Relaxed point defects in TiMgCu2O4 (C2/c)

Each is one defect in a periodic cell, named by the atoms that it adds and removes. Nearby atoms may have rearranged, and its site needn't be the most stable one. Unless it was free, the lattice is the bulk crystal's, which may come from another functional.

One interstitial Ti atom (Cu20Mg10O40Ti11, charge +3, atomic moments summing to 0.9 μB), loosely relaxed in r2SCAN:
81
Lattice="-7.4802 -3.0391 4.9944 2.9054 -3.0391 9.9835 -5.9553 9.1173 0.0017" pbc="T T T"
Mg -6.327 6.842 1.263
O -1.658 2.188 1.597
O -1.563 -0.655 1.816
Cu -3.547 2.318 1.758
O -5.872 3.758 3.219
O -5.877 0.854 3.279
O -5.86 6.924 3.266
Ti -6.974 2.322 3.735
Cu -10.049 6.822 3.714
Ti -1.125 -0.821 3.758
Cu -4.115 0.78 3.796
Cu -4.117 3.818 3.776
Mg -7.099 5.356 3.759
O -2.356 3.851 4.208
O -8.309 6.929 4.233
O -2.355 0.709 4.307
O -8.338 3.732 4.33
O -6.658 2.312 5.648
O -0.644 -0.684 5.667
O -12.52 5.362 5.68
O -6.587 -0.832 5.766
O -6.623 5.236 5.764
Cu -4.842 5.254 6.146
Mg -1.861 -2.259 6.195
Ti -1.908 0.845 6.239
Cu -4.895 2.243 6.186
Mg -1.91 3.785 6.22
Ti -7.916 3.859 6.247
Ti -7.685 -2.292 6.299
Cu -4.823 -0.803 6.341
Mg -7.817 0.762 6.258
Cu -10.857 2.316 6.279
Cu -10.773 5.353 6.296
O -3.152 2.207 6.704
O -9.093 2.352 6.81
O -9.001 5.321 6.811
O -3.129 5.362 6.802
O -3.037 -0.748 6.893
O -7.325 -2.312 8.181
O -7.394 0.797 8.233
O -1.442 0.82 8.174
O -7.37 3.707 8.172
Cu -5.54 5.94 8.349
O -0.953 -1.843 8.625
Cu -5.523 -2.266 8.669
Mg -8.598 -0.768 8.738
Cu -5.637 0.715 8.726
Mg -2.693 2.315 8.725
Cu -5.628 3.609 8.748
Ti -2.625 5.246 8.713
Ti -2.561 -0.756 8.807
Ti -8.594 2.19 8.758
Cu -11.589 3.809 8.755
Mg -8.608 5.266 8.799
O -3.742 -2.195 9.194
O -3.891 3.883 9.235
O 2.057 -2.314 9.296
O -3.887 0.699 9.302
O -9.843 3.724 9.314
Ti 0.64 -0.948 9.573
O -8.154 -0.825 10.746
O -8.152 2.322 10.656
O -2.173 -3.887 10.774
O -2.229 -0.637 10.778
O -2.224 2.213 10.763
Cu -6.36 -3.77 11.162
Mg -3.426 -2.275 11.233
Ti -3.491 0.871 11.186
Cu -6.42 2.281 11.248
Ti -9.387 3.865 11.219
Cu -0.424 -3.825 11.298
Cu -6.414 -0.717 11.261
O -4.629 -3.867 11.725
O -4.671 2.237 11.753
O -4.682 -0.689 11.853
O -8.922 0.835 13.232
O -8.895 3.705 13.159
Cu -7.152 -1.736 13.487
Mg -4.039 -3.807 13.724
Cu -7.171 0.802 13.744
O -5.589 -2.479 14.258

O in place of one Cu atom (Cu19Mg10O41Ti10, charge -1), loosely relaxed in r2SCAN:
80
Lattice="-7.4802 -3.0391 4.9944 2.9054 -3.0391 9.9835 -5.9553 9.1173 0.0017" pbc="T T T"
Ti -0.497 0.826 1.118
Cu -3.364 2.284 1.239
Mg -6.367 6.827 1.239
O -1.567 -0.685 1.838
O -1.609 2.232 1.76
O -5.875 3.744 3.181
O -5.88 6.769 3.203
O -5.84 0.84 3.26
Ti -7.095 2.207 3.733
Cu -4.13 3.874 3.732
Mg -7.147 5.325 3.726
Cu -4.117 6.713 3.704
Cu -10.002 6.924 3.713
Ti -0.896 -0.782 3.802
Cu -4.075 0.697 3.768
Mg -1.176 2.326 3.778
O -8.31 0.822 4.232
O -2.377 3.894 4.24
O -8.245 6.949 4.232
O -2.314 0.686 4.327
O -8.319 3.733 4.324
O -6.673 -0.844 5.718
O -6.632 2.33 5.677
O -12.601 5.406 5.668
O -0.705 -0.731 5.781
O -6.633 5.24 5.761
Mg -1.951 -2.275 6.222
Cu -4.914 -0.735 6.185
Mg -7.847 0.758 6.249
Mg -1.921 3.796 6.236
Ti -7.836 3.873 6.249
Cu -10.838 5.291 6.174
Ti -1.89 0.81 6.271
Cu -10.85 2.313 6.282
Cu -4.893 2.266 6.256
Cu -4.876 5.338 6.261
Cu 1.047 -0.792 6.363
O -3.135 2.216 6.727
O -9.095 5.23 6.713
O -3.192 -0.684 6.808
O -9.091 2.337 6.817
O -3.123 5.381 6.826
O -7.393 -2.143 8.1
O -1.463 -2.208 8.216
O -1.431 0.719 8.16
O -7.391 3.76 8.178
O -7.405 0.859 8.26
Cu 0.302 -2.224 8.656
Ti -2.791 -0.882 8.726
Ti -8.624 2.235 8.734
Mg -2.673 2.264 8.726
Cu -5.623 3.797 8.7
Mg -8.637 5.347 8.737
Cu -5.651 0.858 8.768
O -6.547 -3.075 8.858
O 2.048 -2.327 9.235
O -3.849 -2.199 9.249
O -3.868 3.889 9.209
O -3.907 0.715 9.318
O -9.857 3.756 9.313
O -2.205 -0.683 10.678
O -2.207 2.227 10.728
O -8.166 2.337 10.662
O -2.187 -3.883 10.769
O -8.169 -0.81 10.756
Mg -3.435 -2.274 11.218
Ti -3.385 0.821 11.238
Cu -6.416 2.243 11.197
Ti -9.391 3.873 11.222
Cu -0.439 -3.8 11.328
Cu -6.438 -0.711 11.335
O -4.64 -3.867 11.737
O -4.667 2.177 11.687
O -4.665 -0.708 11.822
O -8.907 0.806 13.229
O -8.872 3.739 13.164
Mg -4.147 -3.787 13.715
Cu -7.157 -2.288 13.683
Cu -7.154 0.728 13.73
Ti -10.062 2.204 13.731

O in place of one Cu atom (Cu19Mg10O41Ti10, charge -3), loosely relaxed in r2SCAN:
80
Lattice="-7.4802 -3.0391 4.9944 2.9054 -3.0391 9.9835 -5.9553 9.1173 0.0017" pbc="T T T"
Cu -3.38 2.336 1.156
Mg -6.42 6.83 1.192
Ti -0.44 0.82 1.302
Cu -3.417 5.386 1.325
O -1.653 2.288 1.694
O -1.546 -0.69 1.785
O -5.852 6.681 3.046
O -5.894 3.754 3.155
O -5.825 0.853 3.262
Cu -4.064 6.69 3.608
Ti -7.09 2.215 3.718
Cu -4.146 3.944 3.69
Mg -7.158 5.35 3.691
Cu -9.925 6.951 3.692
Cu -4.05 0.672 3.761
Ti -0.55 -0.787 3.906
O -8.317 0.852 4.204
O -2.402 3.854 4.247
O -8.173 6.976 4.243
O -2.296 0.708 4.344
O -8.324 3.752 4.308
O -12.582 5.393 5.635
O -6.679 -0.79 5.71
O -6.635 2.344 5.663
O -6.625 5.256 5.742
O -0.774 -0.678 5.947
Mg -1.975 -2.251 6.216
Cu -4.943 -0.684 6.208
Mg -7.871 0.772 6.224
Ti -1.911 0.82 6.228
Mg -1.916 3.808 6.248
Ti -7.817 3.888 6.24
Cu -10.833 5.251 6.157
Cu -4.906 2.284 6.277
Cu -4.876 5.334 6.264
Cu 1.049 -0.764 6.501
O -3.152 2.255 6.745
O -9.092 5.244 6.705
O -3.237 -0.675 6.824
O -9.101 2.356 6.762
O -3.119 5.411 6.802
O -7.421 -2.16 8.04
O -7.409 3.763 8.15
O -1.466 -2.204 8.219
O -1.47 0.737 8.187
O -7.452 0.893 8.238
Cu 0.32 -2.166 8.645
Cu -5.643 3.765 8.65
Ti -2.794 -0.865 8.708
Mg -8.639 -0.732 8.727
Cu 0.311 0.721 8.655
Cu -5.696 0.874 8.739
Ti -8.764 2.244 8.689
Mg -2.67 2.283 8.711
Ti -2.677 5.297 8.744
Mg -8.634 5.357 8.734
O 2.066 -2.328 9.227
O -3.856 -2.194 9.238
O -3.898 3.879 9.184
O -3.949 0.721 9.299
O -9.821 3.765 9.309
O -6.339 -3.836 9.504
O -8.186 2.33 10.635
O -2.162 -3.85 10.75
O -2.238 -0.679 10.67
O -2.238 2.218 10.695
O -8.175 -0.786 10.751
Mg -3.449 -2.279 11.207
Ti -3.414 0.827 11.209
Cu -6.45 2.211 11.164
Cu -0.418 -3.782 11.333
Cu -6.453 -0.724 11.341
Ti -9.321 3.884 11.267
O -4.712 2.154 11.653
O -4.585 -3.882 11.783
O -4.677 -0.724 11.811
O -8.927 0.848 13.238
O -8.818 3.737 13.169
Mg -4.154 -3.794 13.746
Cu -7.17 0.76 13.726

O in place of one Cu atom (Cu19Mg10O41Ti10, charge -2, atomic moments summing to 1 μB), loosely relaxed in r2SCAN:
80
Lattice="-7.4802 -3.0391 4.9944 2.9054 -3.0391 9.9835 -5.9553 9.1173 0.0017" pbc="T T T"
Cu -3.37 2.329 1.186
Mg -6.432 6.837 1.162
Ti -0.423 0.806 1.325
Cu -3.393 5.372 1.285
O -1.635 2.261 1.716
O -1.563 -0.695 1.797
O -5.856 6.715 3.009
O -5.883 3.753 3.16
O -5.838 0.859 3.267
Cu -4.067 6.704 3.534
Ti -7.101 2.217 3.715
Cu -4.133 3.874 3.697
Mg -7.141 5.344 3.686
Cu -9.933 6.956 3.686
Cu -4.067 0.685 3.761
Ti -0.638 -0.825 3.904
O -8.326 0.845 4.209
O -2.386 3.876 4.225
O -8.166 6.987 4.235
O -2.317 0.704 4.34
O -8.328 3.758 4.303
O 1.111 -1.06 4.63
O -12.581 5.397 5.631
O -6.673 -0.806 5.735
O -6.651 2.344 5.661
O -6.631 5.259 5.734
O -0.775 -0.635 5.918
Cu -10.826 5.271 6.14
Mg -1.957 -2.244 6.224
Cu -4.929 -0.701 6.204
Mg -7.876 0.763 6.227
Ti -1.958 0.852 6.225
Ti -7.827 3.893 6.229
Cu -4.921 2.309 6.269
Cu -4.887 5.31 6.275
Cu 1.026 -0.677 6.493
O -3.167 2.276 6.742
O -9.091 5.253 6.7
O -3.22 -0.671 6.822
O -9.105 2.352 6.786
O -3.127 5.424 6.795
O -7.4 -2.248 8.1
O -7.399 3.765 8.145
O -1.456 -2.198 8.22
O -1.462 0.75 8.17
O -7.423 0.869 8.241
Cu -5.632 3.79 8.641
Cu 0.314 -2.199 8.68
Ti -2.787 -0.861 8.717
Mg -8.622 -0.752 8.735
Cu 0.303 0.748 8.671
Cu -5.668 0.868 8.736
Ti -8.676 2.237 8.711
Mg -2.659 2.296 8.71
Mg -8.638 5.355 8.728
O -3.857 -2.187 9.233
O -3.889 3.889 9.169
O 2.06 -2.326 9.252
O -3.928 0.728 9.302
O -9.826 3.75 9.288
O -8.178 2.345 10.641
O -2.179 -3.855 10.747
O -2.223 -0.677 10.672
O -2.223 2.223 10.698
O -8.186 -0.78 10.753
Mg -3.444 -2.27 11.211
Mg -9.401 0.787 11.235
Ti -3.405 0.831 11.207
Cu -6.441 2.232 11.18
Ti -9.368 3.899 11.239
Cu -0.431 -3.792 11.323
Cu -6.458 -0.691 11.336
O -4.699 2.158 11.653
O -4.609 -3.854 11.79
O -4.678 -0.709 11.808
O -8.926 0.859 13.23
O -8.827 3.749 13.152
Cu -7.171 0.773 13.718
Ti -10.141 2.271 13.731
Mg -4.15 -3.795 13.759

O in place of one Mg atom (Cu20Mg9O41Ti10, charge -2), loosely relaxed in r2SCAN:
80
Lattice="-7.4802 -3.0391 4.9944 2.9054 -3.0391 9.9835 -5.9553 9.1173 0.0017" pbc="T T T"
Mg -6.326 6.845 1.247
Cu -3.562 2.095 1.252
O -1.607 -0.764 1.809
O -1.984 1.813 2.009
O -5.859 3.781 3.14
O -5.85 0.839 3.234
O -5.88 6.924 3.269
Ti -1.197 -0.814 3.681
Cu -4.129 3.83 3.741
Cu -10.077 6.838 3.731
Cu -4.114 0.755 3.781
Ti -7.081 2.189 3.828
Mg -7.082 5.327 3.772
Cu -4.13 6.848 3.768
O -2.371 3.862 4.222
O -8.322 6.913 4.242
O -8.327 3.759 4.315
O -2.373 0.687 4.368
O -6.355 -1.093 5.529
O -6.559 2.477 5.642
O -0.657 -0.692 5.658
O -12.563 5.333 5.663
O -6.639 5.278 5.756
Cu -4.723 -0.888 6.148
Mg -1.854 -2.285 6.246
Ti -7.746 -2.105 6.224
Ti -1.835 0.827 6.249
Cu -4.836 2.345 6.201
Ti -7.867 3.809 6.245
Cu -10.801 5.311 6.194
Cu -10.887 2.367 6.294
Cu -4.895 5.308 6.266
O -8.388 -0.336 6.46
O -3.096 2.204 6.727
O -9.054 5.3 6.725
O -3.063 -0.695 6.819
O -3.153 5.378 6.82
O -9.167 2.499 6.853
O -7.399 -2.315 8.168
O -1.43 0.71 8.187
O -7.383 3.769 8.175
O -1.438 -2.197 8.277
O -7.362 0.932 8.517
Cu -5.648 -2.277 8.695
Ti -2.688 -0.819 8.722
Mg -8.548 -0.698 8.744
Ti -8.627 2.212 8.67
Mg -2.651 2.291 8.736
Cu -5.631 3.829 8.709
Mg -8.628 5.322 8.721
Cu 0.305 -2.283 8.796
Ti -2.65 5.273 8.751
Cu -5.625 0.82 8.855
O -3.904 -2.212 9.206
O -3.88 3.872 9.212
O 2.053 -2.327 9.325
O -3.871 0.733 9.279
O -9.867 3.774 9.324
O -2.307 -0.693 10.635
O -2.22 -3.839 10.736
O -8.148 -0.799 10.75
O -2.231 2.214 10.743
O -8.189 2.373 10.694
Cu -6.402 -3.794 11.215
Cu -0.46 -3.813 11.248
Mg -3.487 -2.272 11.232
Mg -9.397 0.781 11.222
Ti -3.499 0.837 11.25
Ti -9.377 3.859 11.216
Cu -6.404 -0.714 11.259
Cu -6.439 2.311 11.25
O -4.657 -3.863 11.723
O -4.679 2.247 11.736
O -4.661 -0.663 11.79
O -8.914 3.72 13.124
O -8.921 0.834 13.23
Cu -7.15 -2.27 13.635
Mg -4.202 -3.766 13.724
Cu -7.166 0.801 13.734
O -5.407 -2.158 14.007

O in place of one Mg atom (Cu20Mg9O41Ti10, charge -4), loosely relaxed in r2SCAN:
80
Lattice="-7.4802 -3.0391 4.9944 2.9054 -3.0391 9.9835 -5.9553 9.1173 0.0017" pbc="T T T"
Ti -0.911 1.205 1.038
Mg -6.32 6.883 1.236
Cu -3.49 2.433 1.541
O -1.597 -0.617 1.781
O -1.808 2.225 2.241
O -5.817 3.816 3.183
O -5.845 6.945 3.241
O -5.816 0.825 3.258
Ti -1.052 -0.708 3.708
Cu -4.052 0.844 3.719
Cu -4.047 3.803 3.717
Cu -9.99 6.878 3.662
Ti -7.029 2.215 3.829
Mg -7.06 5.368 3.761
O -8.266 6.944 4.213
O -8.274 3.79 4.331
O -2.314 3.907 4.319
O -2.356 0.686 4.402
O -6.78 -0.952 5.723
O -0.675 -0.71 5.704
O -6.525 2.482 5.664
O -12.489 5.283 5.666
O -6.612 5.303 5.761
Mg -1.933 -2.273 6.204
Cu -5.043 -0.841 6.329
Cu 1.07 -0.814 6.282
Ti -1.91 0.793 6.281
Cu -10.817 2.283 6.313
Cu -4.826 2.344 6.258
Ti -7.798 3.83 6.257
Cu -10.785 5.319 6.267
Cu -4.864 5.372 6.334
O -9.038 5.281 6.745
O -3.225 -0.689 6.819
O -3.09 2.219 6.76
O -3.063 5.368 6.77
O -9.1 2.478 6.863
O -1.46 -2.198 8.204
O -1.438 0.66 8.185
O -7.327 3.771 8.184
O -7.375 -2.321 8.282
Cu 0.38 -2.385 8.473
O -7.312 0.894 8.468
Cu -5.613 -2.263 8.697
Ti -2.648 -0.839 8.748
Cu 0.338 0.638 8.737
Ti -8.575 2.183 8.676
Cu -11.567 3.827 8.729
Cu -5.556 3.871 8.685
Mg -8.583 5.32 8.743
Cu -5.564 0.795 8.791
Mg -2.607 2.291 8.752
Mg -8.438 -0.708 8.902
O 2.172 -2.511 9.058
O -3.879 -2.229 9.248
O -3.806 3.855 9.218
O -3.833 0.738 9.311
O -9.828 3.772 9.31
O 0.598 -1.029 9.935
O -2.2 -3.85 10.742
O -2.233 -0.698 10.673
O -2.164 2.228 10.748
O -8.111 2.392 10.686
O -8.131 -0.842 10.855
Cu -6.365 2.346 11.234
Ti -9.402 3.819 11.217
Cu -0.46 -3.831 11.283
Mg -3.429 -2.281 11.254
Mg -9.333 0.778 11.267
Ti -3.381 0.825 11.266
Cu -6.382 -0.755 11.378
O -4.634 -3.859 11.725
O -4.61 2.253 11.722
O -4.602 -0.643 11.799
O -8.835 3.764 13.14
O -8.841 0.774 13.205
Mg -4.193 -3.77 13.733
Cu -7.098 0.751 13.719
Ti -9.965 2.237 13.845
O -5.362 -2.078 13.965

O in place of one Mg atom (Cu20Mg9O41Ti10, charge -3, atomic moments summing to 1 μB), loosely relaxed in r2SCAN:
80
Lattice="-7.4802 -3.0391 4.9944 2.9054 -3.0391 9.9835 -5.9553 9.1173 0.0017" pbc="T T T"
Ti -0.83 1.145 1.087
Mg -6.323 6.886 1.24
Cu -3.453 2.458 1.536
O -1.604 -0.637 1.799
O -1.756 2.291 2.178
O -5.808 3.802 3.166
O -5.838 6.938 3.242
O -5.808 0.836 3.262
Ti -1.038 -0.727 3.718
Cu -4.062 3.817 3.731
Cu -9.983 6.868 3.657
Cu -4.06 0.807 3.757
Ti -7.07 2.194 3.833
Mg -7.048 5.359 3.768
O -8.257 6.952 4.208
O -8.275 3.782 4.326
O -2.328 3.904 4.31
O -2.346 0.697 4.391
O -6.746 -0.958 5.732
O -0.659 -0.696 5.691
O -6.53 2.489 5.654
O -12.516 5.312 5.667
O -6.608 5.309 5.767
Mg -1.93 -2.267 6.203
Cu -5.014 -0.831 6.329
Ti -1.919 0.804 6.275
Cu -10.831 2.323 6.318
Cu -4.835 2.336 6.263
Ti -7.812 3.825 6.26
Cu -10.799 5.338 6.259
Cu -4.862 5.361 6.312
O -9.044 5.285 6.73
O -3.204 -0.686 6.823
O -3.093 2.221 6.762
O -3.079 5.377 6.781
O -9.108 2.491 6.861
O -7.389 -2.306 8.202
O -1.445 -2.201 8.199
O -1.425 0.661 8.185
O -7.329 3.775 8.18
Cu 0.404 -2.383 8.475
O -7.315 0.906 8.472
Cu -5.62 -2.271 8.662
Ti -8.577 2.186 8.678
Cu -11.561 3.842 8.723
Cu -5.564 3.847 8.694
Mg -8.59 5.325 8.731
Ti -2.632 -0.835 8.756
Cu 0.341 0.586 8.758
Cu -5.564 0.799 8.779
Mg -2.605 2.292 8.758
Mg -8.448 -0.706 8.886
O 2.183 -2.451 9.08
O -3.88 -2.206 9.234
O -3.814 3.87 9.216
O -3.833 0.732 9.31
O -9.828 3.78 9.308
O 0.472 -1.231 10.019
O -2.201 -3.846 10.736
O -2.22 -0.684 10.683
O -8.125 2.39 10.681
O -8.135 -0.839 10.847
O -2.178 2.225 10.757
Cu -6.382 2.36 11.246
Ti -9.397 3.834 11.209
Cu -0.464 -3.858 11.292
Cu -6.391 -3.812 11.254
Mg -3.42 -2.272 11.252
Mg -9.342 0.784 11.266
Ti -3.423 0.835 11.264
Cu -6.385 -0.761 11.361
O -4.625 -3.85 11.726
O -4.624 2.255 11.73
O -4.613 -0.656 11.81
O -8.83 3.754 13.134
O -8.848 0.788 13.213
Mg -4.138 -3.778 13.738
Cu -7.101 0.782 13.719
Ti -9.974 2.242 13.836
O -5.365 -2.142 14.017

O in place of one Ti atom (Cu20Mg10O41Ti9, charge -2), loosely relaxed in r2SCAN:
80
Lattice="-7.4802 -3.0391 4.9944 2.9054 -3.0391 9.9835 -5.9553 9.1173 0.0017" pbc="T T T"
Cu -3.23 2.157 1.019
Mg -6.337 6.924 1.254
O -1.513 2.316 1.731
O -1.726 -0.828 1.931
O -5.856 3.745 3.201
O -5.92 0.803 3.304
O -5.864 6.879 3.26
Ti -1.12 -0.766 3.658
Ti -7.132 2.236 3.719
Mg -7.115 5.36 3.749
Cu -10.05 6.848 3.695
Cu -4.176 0.721 3.834
Cu -4.107 3.807 3.777
Cu -4.122 6.807 3.768
O -8.359 0.862 4.241
O -2.326 3.836 4.199
O -2.419 0.728 4.343
O -8.337 3.755 4.319
O -8.331 6.877 4.295
O -12.484 5.268 5.569
O -6.754 -0.719 5.735
O -6.625 2.371 5.653
O -0.758 -0.723 5.791
O -6.63 5.255 5.769
Mg -1.965 -2.262 6.235
O -7.877 -1.617 6.241
Cu 1.026 -0.758 6.24
Ti -1.891 0.803 6.227
Mg -7.862 0.896 6.243
Cu -10.824 2.346 6.244
Cu -4.879 2.302 6.215
Mg -1.896 3.784 6.25
Cu -10.808 5.272 6.199
Cu -4.851 5.31 6.196
Ti -7.847 3.902 6.254
Cu -5.042 -0.849 6.449
O -3.142 2.197 6.728
O -3.085 5.349 6.681
O -9.086 2.371 6.819
O -9.079 5.255 6.764
O -3.244 -0.702 6.858
O -1.494 -2.201 8.25
O -1.473 0.704 8.184
O -7.373 0.84 8.236
O -7.373 3.747 8.161
O -7.381 -2.421 8.582
Cu 0.279 -2.265 8.609
Ti -2.698 -0.81 8.731
Cu 0.274 0.767 8.736
Mg -2.659 2.32 8.722
Cu -5.626 3.772 8.714
Mg -8.533 -0.803 8.751
Cu -5.627 0.763 8.763
Ti -8.607 2.22 8.769
Mg -8.62 5.319 8.762
Ti -2.694 5.321 8.827
O 2.029 -2.419 8.878
Cu -5.643 -2.259 8.91
O -3.892 3.843 9.236
O -3.871 -2.204 9.271
O -9.84 3.732 9.278
O -3.888 0.715 9.351
O -8.119 2.339 10.631
O -2.225 -3.881 10.73
O -2.145 -0.702 10.679
O -2.186 2.224 10.747
O -8.167 -0.828 10.783
Cu -6.379 2.306 11.217
Cu -0.495 -3.873 11.278
Mg -3.373 -2.286 11.258
Cu -6.398 -0.777 11.26
Ti -3.365 0.856 11.252
Ti -9.457 3.845 11.253
O -4.67 -3.832 11.669
O -4.626 2.191 11.719
O -4.635 -0.705 11.803
O -8.897 3.78 13.121
O -8.924 0.818 13.184
Mg -4.309 -3.832 13.704
Cu -7.19 0.786 13.735

O in place of one Ti atom (Cu20Mg10O41Ti9, charge -4), loosely relaxed in r2SCAN:
80
Lattice="-7.4802 -3.0391 4.9944 2.9054 -3.0391 9.9835 -5.9553 9.1173 0.0017" pbc="T T T"
Cu -3.374 5.336 1.24
Mg -6.307 6.863 1.249
Cu -3.651 2.584 1.412
O -1.153 1.892 1.587
O -1.73 -0.955 1.91
O -2.104 2.94 2.151
O -5.87 0.879 3.158
O -5.906 3.746 3.155
O -5.856 6.814 3.247
Ti -1.115 -0.81 3.613
Cu -10.017 6.837 3.743
Cu -4.11 6.798 3.747
Cu -4.153 0.731 3.803
Ti -7.061 2.194 3.756
Cu -4.178 3.833 3.787
Mg -7.115 5.322 3.753
O -8.32 0.846 4.218
O -2.377 0.681 4.313
O -8.323 3.745 4.33
O -8.289 6.855 4.32
O -2.462 3.969 4.383
O -6.334 -0.508 5.513
O -12.434 5.175 5.602
O -6.616 2.354 5.661
O -0.686 -0.726 5.77
O -6.59 5.233 5.759
Cu -4.735 -0.627 6.143
Mg -1.857 -2.295 6.242
Mg -7.756 0.599 6.222
Ti -1.849 0.785 6.192
Cu -4.857 2.194 6.201
Cu -10.755 5.241 6.221
Cu -4.835 5.303 6.246
Cu 1.076 -0.789 6.255
Ti -7.82 3.856 6.263
O -3.106 2.164 6.725
O -3.074 -0.73 6.843
O -9.098 2.441 6.787
O -9.017 5.27 6.762
O -3.081 5.358 6.756
O -1.426 0.706 8.188
O -7.361 3.72 8.161
O -1.404 -2.225 8.271
O -7.417 0.832 8.264
O -7.326 -2.533 8.49
Cu 0.377 -2.308 8.612
Mg -8.479 -0.91 8.614
Ti -2.623 -0.841 8.711
Cu -5.658 0.8 8.728
Ti -8.741 2.147 8.687
Mg -2.646 2.296 8.715
Cu -5.615 3.758 8.712
Cu -5.6 -2.373 8.823
Mg -8.574 5.287 8.751
O 2.108 -2.413 9.028
O -3.843 -2.235 9.185
O -3.873 3.828 9.228
O -3.912 0.714 9.269
O -9.837 3.754 9.276
O -2.329 -0.735 10.636
O -8.144 2.338 10.608
O -2.227 -3.873 10.722
O -8.172 -0.823 10.688
O -2.235 2.155 10.742
Mg -3.469 -2.315 11.197
Cu -6.44 -0.756 11.238
Ti -3.528 0.824 11.19
Cu -6.412 2.331 11.169
Cu -0.505 -3.958 11.286
Mg -9.361 0.745 11.27
Ti -9.399 3.796 11.254
O -4.638 -3.878 11.715
O -4.684 2.2 11.717
O -4.704 -0.708 11.795
O -8.837 3.718 13.109
O -8.901 0.781 13.195
Cu -7.16 -2.229 13.716
Mg -4.194 -3.852 13.774
Cu -7.171 0.741 13.754
Ti -10.137 2.283 13.872

O in place of one Ti atom (Cu20Mg10O41Ti9, charge -3, atomic moments summing to 1 μB), loosely relaxed in r2SCAN:
80
Lattice="-7.4802 -3.0391 4.9944 2.9054 -3.0391 9.9835 -5.9553 9.1173 0.0017" pbc="T T T"
O -2.39 1.607 0.721
Mg -6.3 6.887 1.257
Cu -3.614 2.747 1.611
O -1.771 2.484 1.817
O -1.713 -0.931 1.94
O -5.85 0.857 3.219
O -5.867 3.767 3.182
O -5.823 6.857 3.266
Ti -1.078 -0.772 3.625
Cu -9.975 6.81 3.708
Ti -7.057 2.205 3.759
Cu -4.131 3.846 3.776
Mg -7.08 5.354 3.774
Cu -4.143 0.735 3.855
O -8.302 0.863 4.211
O -2.355 3.842 4.218
O -2.38 0.694 4.348
O -8.315 3.76 4.328
O -8.268 6.874 4.335
O -12.414 5.17 5.6
O -6.492 -0.612 5.668
O -6.606 2.372 5.662
O -0.671 -0.713 5.771
O -6.594 5.221 5.791
Mg -7.768 0.709 6.218
Ti -1.85 0.779 6.229
Cu -4.86 2.213 6.227
Mg -1.888 3.768 6.24
Ti -7.861 3.863 6.237
Cu -10.746 5.245 6.229
Cu -4.83 5.291 6.241
Mg -1.856 -2.275 6.264
Cu -4.851 -0.661 6.281
Cu -10.836 2.319 6.264
O -3.108 2.17 6.726
O -3.064 5.339 6.7
O -9.069 2.346 6.795
O -9.017 5.27 6.792
O -3.112 -0.717 6.869
O -1.425 0.702 8.209
O -7.407 0.797 8.238
O -7.353 3.709 8.164
O -1.399 -2.201 8.309
O -7.373 -2.404 8.414
Cu 0.394 -2.275 8.704
Mg -8.548 -0.841 8.718
Ti -2.628 -0.831 8.746
Cu -5.633 0.726 8.677
Ti -8.594 2.2 8.745
Mg -2.632 2.304 8.722
Cu -5.599 3.769 8.713
Cu -5.629 -2.256 8.796
Cu -11.567 3.773 8.766
Mg -8.571 5.308 8.772
O 2.165 -2.435 8.949
O -3.857 -2.208 9.232
O -3.858 3.829 9.232
O -3.903 0.728 9.295
O -9.815 3.73 9.279
O -8.119 2.315 10.613
O -2.214 -3.881 10.73
O -8.156 -0.834 10.744
O -2.278 -0.672 10.7
O -2.205 2.171 10.761
Mg -3.419 -2.297 11.233
Ti -3.522 0.851 11.198
Cu -6.402 2.347 11.241
Cu -0.481 -3.968 11.276
Cu -6.395 -3.801 11.276
Cu -6.415 -0.772 11.271
Ti -9.427 3.828 11.267
O -4.624 -3.856 11.73
O -4.658 2.227 11.749
O -4.67 -0.691 11.817
O -8.805 3.716 13.098
O -8.888 0.777 13.168
Cu -7.137 -2.216 13.668
Cu -7.158 0.758 13.725
Mg -4.149 -3.858 13.821
Ti -10.095 2.261 13.862

Cu in place of one O atom (Cu21Mg10O39Ti10, charge +1), loosely relaxed in r2SCAN:
80
Lattice="-7.4802 -3.0391 4.9944 2.9054 -3.0391 9.9835 -5.9553 9.1173 0.0017" pbc="T T T"
Mg -6.391 6.829 1.226
Cu -3.34 2.266 1.312
O -1.628 -0.656 1.828
O -1.559 2.2 1.812
O -5.853 3.752 3.191
O -5.932 6.924 3.247
O -5.868 0.834 3.257
Cu -4.096 0.81 3.697
Cu -4.097 3.82 3.726
Cu -10.133 6.773 3.7
Ti -1.452 -0.855 3.757
Ti -7.097 2.217 3.755
Mg -7.1 5.296 3.753
Cu -4.191 6.631 3.845
O -8.311 0.83 4.247
O -2.345 3.878 4.226
O -2.345 0.748 4.272
O -8.335 3.729 4.319
O -8.408 6.796 4.279
O -0.749 -0.72 5.625
O -12.603 5.354 5.645
O -6.657 -0.83 5.717
O -6.623 2.352 5.674
O -6.658 5.244 5.76
Ti -7.918 -2.169 6.108
Cu -10.827 5.302 6.142
Cu -4.872 2.285 6.222
Mg -1.92 3.794 6.221
Ti -7.889 3.859 6.246
Cu -4.901 5.3 6.238
Mg -1.911 -2.3 6.284
Mg -7.843 0.779 6.253
Ti -1.843 0.819 6.314
Cu -10.84 2.287 6.261
Cu -4.944 -0.798 6.381
O -3.12 2.185 6.711
O -9.108 5.249 6.736
O -3.154 -0.689 6.832
O -9.092 2.337 6.816
O -3.153 5.357 6.794
Cu -6.569 -3.392 8
O -1.412 0.722 8.174
O -7.375 0.871 8.245
O -7.415 3.766 8.174
O -1.468 -2.208 8.262
Ti -2.71 -0.834 8.748
Cu -5.624 0.867 8.749
Mg -2.678 2.284 8.736
Cu -5.659 3.814 8.707
Ti -2.648 5.227 8.7
Mg -8.673 5.333 8.741
Cu 0.269 -2.312 8.768
Mg -8.573 -0.712 8.779
Ti -8.602 2.238 8.759
Cu -5.671 -1.598 8.904
O -3.906 3.876 9.202
O 2.035 -2.338 9.254
O -3.877 -2.169 9.273
O -3.886 0.73 9.325
O -9.891 3.724 9.303
O -2.24 -3.882 10.749
O -2.172 -0.668 10.686
O -2.208 2.244 10.747
O -8.162 2.351 10.665
O -8.15 -0.819 10.761
Cu -6.428 -3.743 11.066
Mg -3.412 -2.262 11.247
Cu -6.414 2.288 11.224
Ti -9.457 3.88 11.208
Cu -0.491 -3.768 11.267
Cu -6.393 -0.77 11.253
Ti -3.381 0.837 11.259
O -4.697 -3.844 11.683
O -4.662 2.199 11.726
O -4.649 -0.686 11.818
O -8.97 3.747 13.138
O -8.926 0.816 13.22
Mg -4.199 -3.774 13.684
Cu -7.153 -2.244 13.729
Cu -7.175 0.759 13.743
